Relaxed point defects in STe4Zn5 (I-4)

Each is one defect in a periodic cell, named by the atoms that it adds and removes. Nearby atoms may have rearranged, and its site needn't be the most stable one. Unless it was free, the lattice is the bulk crystal's, which may come from another functional.

One S vacancy (S5Te24Zn30), relaxed in r2SCAN+rVV10:
59
Lattice="0 -9.3819 -5.9332 -9.3819 9.3819 0 0 18.7638 -5.9332" pbc="T T T"
Zn -1.207 10.176 -10.771
Zn -8.012 18.282 -10.76
Zn -5.466 12.286 -10.254
Zn -9.288 14.1 -10.346
Te -2.651 8.496 -9.018
Te -8.421 16.161 -9.002
Te -0.93 2.792 -8.895
S -4.688 4.703 -8.889
Te -6.598 10.317 -8.915
Te -0.949 12.119 -8.907
S -4.706 14.078 -8.917
Te -6.624 19.731 -8.913
Zn -3.008 13.13 -7.584
Zn -6.466 14.988 -7.625
Zn -1.09 16.568 -7.627
Zn -2.945 3.843 -7.545
Zn -6.441 5.541 -7.547
Zn -4.627 9.35 -7.485
Zn -4.711 0.032 -7.407
Zn -4.704 18.797 -7.369
Zn -0.86 7.635 -7.29
Zn -8.498 11.131 -7.276
Zn -8.505 20.522 -7.264
Zn -0.877 -1.725 -7.244
Te -7.461 13.157 -5.954
Te -1.983 -3.722 -5.93
Te -5.807 -1.809 -5.901
Te -3.736 1.96 -5.895
Te -7.474 3.706 -5.926
Te -1.896 5.638 -5.91
Te -5.611 7.458 -5.935
S -9.365 9.403 -5.929
S -0.004 9.39 -5.938
Te -3.79 11.272 -5.902
Te -1.944 14.906 -5.902
Te -5.647 16.83 -5.931
Te -3.573 20.625 -5.884
Te -7.39 22.496 -5.927
Zn -1.691 0.935 -4.586
Zn -7.593 8.603 -4.599
Zn -1.729 10.267 -4.598
Zn -7.661 17.895 -4.599
Zn -0.026 -4.7 -4.466
Zn -3.947 -2.92 -4.358
Zn -9.376 14.021 -4.379
Zn -5.567 3.005 -4.259
Zn -3.799 6.451 -4.286
Zn -5.612 12.338 -4.259
Zn -3.827 15.849 -4.278
Te -2.836 -0.913 -3.033
Te -8.367 6.614 -3.023
S -4.666 4.724 -2.933
Te -2.768 8.47 -2.949
Te -8.444 16.002 -2.938
Te -0.865 2.689 -2.821
Te -6.73 10.371 -2.845
Zn -2.939 3.788 -1.629
Zn -6.392 5.587 -1.579
Zn -8.649 10.815 -0.874
